Relaxed surfaces of NbPO5 (P4/n)

Miller indices refer to the conventional cell with roughly a = 6.4 Å, c = 4.1 Å. A slab's termination, or an adsorbate's site, needn't be the most stable one. Unless it was free, the lattice is the bulk crystal's, which may come from another functional.

A (001) slab (6 Nb, 30 O and 6 P atoms), relaxed in r2SCAN+rVV10:
42
Lattice="6.3718 0 0 0 6.3718 0 0 0 28.7331" pbc="T T F"
O 1.593 1.593 7.227
Nb 1.593 1.593 8.908
O 5.999 1.381 9.265
O 3.559 1.805 9.265
O 1.381 3.559 9.265
O 1.805 5.999 9.265
P 4.779 1.593 10.138
P 1.593 4.779 10.138
O 4.584 0.336 11.021
O 4.974 2.85 11.021
O 2.85 4.584 11.021
O 0.336 4.974 11.021
O 1.593 1.593 11.429
Nb 4.779 4.779 11.461
Nb 1.593 1.593 13.16
O 4.779 4.779 13.191
O 6.006 1.381 13.478
O 3.552 1.805 13.478
O 1.381 3.552 13.478
O 1.805 6.006 13.478
P 4.779 1.593 14.367
P 1.593 4.779 14.367
O 4.567 0.366 15.255
O 4.991 2.82 15.255
O 2.82 4.567 15.255
O 0.366 4.991 15.255
O 1.593 1.593 15.543
Nb 4.779 4.779 15.573
Nb 1.593 1.593 17.272
O 4.779 4.779 17.304
O 6.035 1.398 17.712
O 3.522 1.788 17.712
O 1.398 3.522 17.712
O 1.788 6.035 17.712
P 4.779 1.593 18.595
P 1.593 4.779 18.595
O 4.567 0.373 19.468
O 4.99 2.813 19.468
O 2.813 4.567 19.468
O 0.373 4.99 19.468
Nb 4.779 4.779 19.825
O 4.779 4.779 21.506

A (001) slab (10 Nb, 50 O and 10 P atoms), relaxed in r2SCAN+rVV10 with the first 26 atoms held:
70
Lattice="6.3718 0 0 0 6.3718 0 0 0 36.8575" pbc="T T F"
O 4.552 0.362 15.245
O 5.006 2.824 15.245
O 2.824 4.552 15.245
O 0.362 5.006 15.245
O 1.593 1.593 15.514
Nb 4.779 4.779 15.518
Nb 1.593 1.593 17.277
O 4.779 4.779 17.281
O 6.01 1.366 17.55
O 3.548 1.82 17.55
O 1.366 3.548 17.55
O 1.82 6.01 17.55
P 4.779 1.593 18.429
P 1.593 4.779 18.429
O 4.552 0.362 19.307
O 5.006 2.824 19.307
O 2.824 4.552 19.307
O 0.362 5.006 19.307
O 1.593 1.593 19.577
Nb 4.779 4.779 19.581
Nb 1.593 1.593 21.339
O 4.779 4.779 21.343
O 6.01 1.366 21.612
O 3.548 1.82 21.612
O 1.366 3.548 21.612
O 1.82 6.01 21.612
O 1.593 1.593 7.252
Nb 1.593 1.593 8.934
O 5.998 1.378 9.282
O 3.56 1.808 9.282
O 1.378 3.56 9.282
O 1.808 5.998 9.282
P 4.779 1.593 10.154
P 1.593 4.779 10.154
O 4.584 0.334 11.035
O 4.973 2.852 11.035
O 2.852 4.584 11.035
O 0.334 4.973 11.035
O 1.593 1.593 11.449
Nb 4.779 4.779 11.472
Nb 1.593 1.593 13.188
O 4.779 4.779 13.207
O 6.001 1.366 13.471
O 3.557 1.819 13.471
O 1.366 3.557 13.471
O 1.819 6.001 13.471
P 4.779 1.593 14.36
P 1.593 4.779 14.36
P 4.779 1.593 22.497
P 1.593 4.779 22.497
O 4.552 0.371 23.386
O 5.005 2.815 23.386
O 2.815 4.552 23.386
O 0.371 5.005 23.386
O 1.593 1.593 23.65
Nb 4.779 4.779 23.67
Nb 1.593 1.593 25.386
O 4.779 4.779 25.409
O 6.037 1.398 25.822
O 3.52 1.788 25.822
O 1.398 3.52 25.822
O 1.788 6.037 25.822
P 4.779 1.593 26.703
P 1.593 4.779 26.703
O 4.564 0.374 27.576
O 4.994 2.812 27.576
O 2.812 4.564 27.576
O 0.374 4.994 27.576
Nb 4.779 4.779 27.924
O 4.779 4.779 29.605
